Relaxed point defects in MgAl6O10 (Cm)

Each is one defect in a periodic cell, named by the atoms that it adds and removes. Nearby atoms may have rearranged, and its site needn't be the most stable one. Unless it was free, the lattice is the bulk crystal's, which may come from another functional.

One interstitial F atom (Al72FMg12O120, net moment 1 μB), relaxed in r2SCAN with the lattice free:
205
Lattice="-9.7839 0.0151 -0.0153 -4.9051 8.5255 -0.0178 3.3782 0.0221 -22.9079" pbc="T T T"
O -4.605 0.041 -22.194
O -2.403 1.316 -22.193
O -7.298 1.612 -22.208
O 0.281 2.873 -22.192
O -7.299 4.161 -22.209
O -2.41 4.443 -22.201
O -4.613 5.72 -22.201
O -2.41 6.992 -22.201
O -7.305 7.292 -22.213
O 0.129 0.033 -22.086
O -4.769 2.881 -22.097
O -9.663 5.728 -22.108
Al -8.848 4.306 -21.154
Al -8.852 7.151 -21.156
Al -1.508 0.038 -21.135
Al -3.955 1.459 -21.14
Al 0.94 1.457 -21.135
Al -6.407 2.885 -21.149
Al -3.958 4.304 -21.144
Al -1.517 5.716 -21.142
Al -3.96 7.137 -21.147
O -3.14 0.044 -20.123
O -8.036 2.89 -20.139
O -3.147 5.72 -20.129
O 1.583 0.034 -19.976
O -0.601 1.297 -19.978
O -5.502 1.62 -19.987
O -3.322 2.883 -19.985
O -5.502 4.148 -19.988
O -0.61 4.453 -19.984
O -8.208 5.731 -19.999
O -10.392 6.991 -19.997
O -5.505 7.298 -19.994
Mg -6.391 0.039 -19.38
Mg -1.508 2.874 -19.392
Mg -6.399 5.724 -19.382
Al 0.13 0.033 -18.805
Al -4.778 2.884 -18.816
Al -9.661 5.729 -18.828
Mg -3.142 0.043 -18.218
Mg -8.037 2.889 -18.236
Mg -3.147 5.716 -18.224
O -1.33 0.034 -17.519
O 0.853 1.294 -17.513
O -4.053 1.617 -17.514
O -6.223 2.885 -17.531
O -4.055 4.146 -17.509
O -8.939 4.474 -17.545
O -1.336 5.716 -17.511
O -8.933 6.989 -17.52
O -4.043 7.294 -17.523
O -1.53 2.875 -17.403
O -6.385 5.732 -17.379
O -11.276 8.541 -17.402
Al -5.582 1.461 -16.466
Al -0.697 1.452 -16.471
Al -3.157 2.881 -16.454
Al -5.594 4.291 -16.458
Al -0.709 4.305 -16.471
Al -8.042 5.72 -16.461
Al -10.469 7.131 -16.463
Al -5.582 7.163 -16.462
Al 1.756 0.032 -16.434
O -7.12 1.384 -15.424
O -2.306 1.539 -15.37
O -4.785 2.878 -15.361
O -0.007 2.94 -15.411
O -2.312 4.212 -15.356
O -7.182 4.388 -15.385
O -9.654 5.721 -15.376
O -7.179 7.056 -15.351
O -4.794 8.536 -15.402
O -4.854 5.717 -15.302
O -2.283 7.208 -15.342
O -9.737 8.549 -15.318
Al -8.02 2.853 -14.732
Al -3.091 0.033 -14.619
Al -3.113 5.708 -14.64
Al -1.461 2.841 -14.033
Al -6.327 5.786 -14.037
Al -11.188 8.481 -14.014
F 0.944 1.669 -13.751
Al 0.094 0.128 -13.491
Al -4.86 2.848 -13.528
Al -9.697 5.674 -13.521
O -5.776 1.421 -13.053
O -0.834 4.221 -13.066
O -10.624 7.07 -13.058
O -5.752 7.187 -13.069
O -1.126 1.378 -13.049
O -3.143 2.881 -13.007
O -7.592 3.221 -13.015
O -5.744 4.327 -13.049
O -7.94 5.768 -12.993
O -3.052 5.639 -12.918
O -2.993 8.381 -12.934
O -8.08 8.516 -12.915
Al -7.288 7.181 -11.852
Al -7.133 1.338 -11.755
Al -2.464 1.43 -11.829
Al -2.385 4.25 -11.831
Al -2.363 7.055 -11.822
Al -7.21 4.415 -11.71
O -8.742 1.448 -10.797
O -1.733 2.845 -10.785
O -11.437 5.675 -10.758
O -1.668 0.034 -10.733
O -3.93 1.424 -10.68
O -6.525 2.866 -10.742
O -8.765 4.291 -10.719
O -3.912 4.281 -10.699
O -6.555 5.776 -10.747
O -8.785 7.121 -10.691
O -3.884 7.103 -10.687
O -11.434 8.494 -10.743
Al -4.788 2.862 -10.152
Al -9.695 5.707 -10.189
Al -4.802 8.534 -10.222
Al -8.245 2.853 -9.691
Al -3.367 5.686 -9.658
Al -8.263 8.539 -9.661
Al -1.681 2.849 -9.026
Al -6.56 5.726 -8.984
Al -11.453 8.525 -8.991
O -7.413 1.565 -8.459
O -9.692 2.857 -8.506
O -7.408 4.159 -8.453
O 0.01 0.016 -8.382
O -2.522 1.312 -8.427
O -4.892 2.857 -8.351
O -2.526 4.391 -8.432
O -9.786 5.701 -8.378
O -4.801 5.695 -8.449
O -12.303 6.984 -8.439
O -7.418 7.259 -8.428
O -9.694 8.539 -8.449
Al -1.603 0.018 -7.251
Al -8.985 1.41 -7.258
Al -6.502 2.862 -7.259
Al -8.986 4.314 -7.255
Al -11.396 5.698 -7.265
Al -4.094 1.465 -7.219
Al -4.095 4.242 -7.221
Al -8.993 7.094 -7.234
Al -4.099 7.141 -7.245
O -8.145 0.025 -6.412
O -5.723 1.438 -6.399
O -0.814 1.433 -6.4
O -3.261 2.854 -6.381
O -10.603 4.278 -6.418
O -5.721 4.28 -6.396
O -8.152 5.701 -6.408
O -10.615 7.121 -6.404
O -5.719 7.122 -6.411
O -3.27 0.019 -6.274
O -8.172 2.862 -6.31
O -3.28 5.691 -6.284
Al -6.521 0.018 -5.717
Al -1.625 2.849 -5.719
Al -6.524 5.704 -5.725
Al -3.258 0.016 -4.408
Al -8.156 2.862 -4.431
Al -3.267 5.693 -4.417
O -6.518 0.018 -3.942
O -1.627 2.85 -3.942
O -8.971 4.287 -3.855
O -11.415 5.704 -3.851
O -6.525 5.7 -3.949
O -8.975 7.116 -3.851
O -1.621 0.011 -3.829
O -8.966 1.438 -3.849
O -4.078 1.44 -3.84
O -6.521 2.858 -3.843
O -4.08 4.27 -3.84
O -4.084 7.119 -3.848
Al -8.179 0.023 -2.917
Al -0.797 1.405 -2.907
Al -5.692 1.466 -2.915
Al -3.292 2.854 -2.914
Al -10.586 4.311 -2.927
Al -5.696 4.251 -2.917
Al -8.188 5.701 -2.924
Al -10.591 7.097 -2.926
Al -5.699 7.144 -2.92
O 0.003 0.012 -1.908
O -4.896 2.858 -1.92
O -9.79 5.704 -1.93
O -5.085 0.019 -1.755
O -7.236 1.263 -1.755
O -2.347 1.609 -1.752
O -9.981 2.866 -1.768
O -2.348 4.094 -1.752
O -7.243 4.456 -1.762
O -5.093 5.698 -1.761
O -7.243 6.942 -1.76
O -12.139 7.303 -1.771
Mg -3.252 0.013 -1.182
Mg -8.149 2.86 -1.195
Mg -3.26 5.69 -1.189
Al -6.517 0.02 -0.577
Al -1.629 2.851 -0.575
Al -6.525 5.698 -0.584
Mg -9.779 0.025 -0.015
Mg -4.892 2.857 -0.012
Mg -9.787 5.705 -0.022
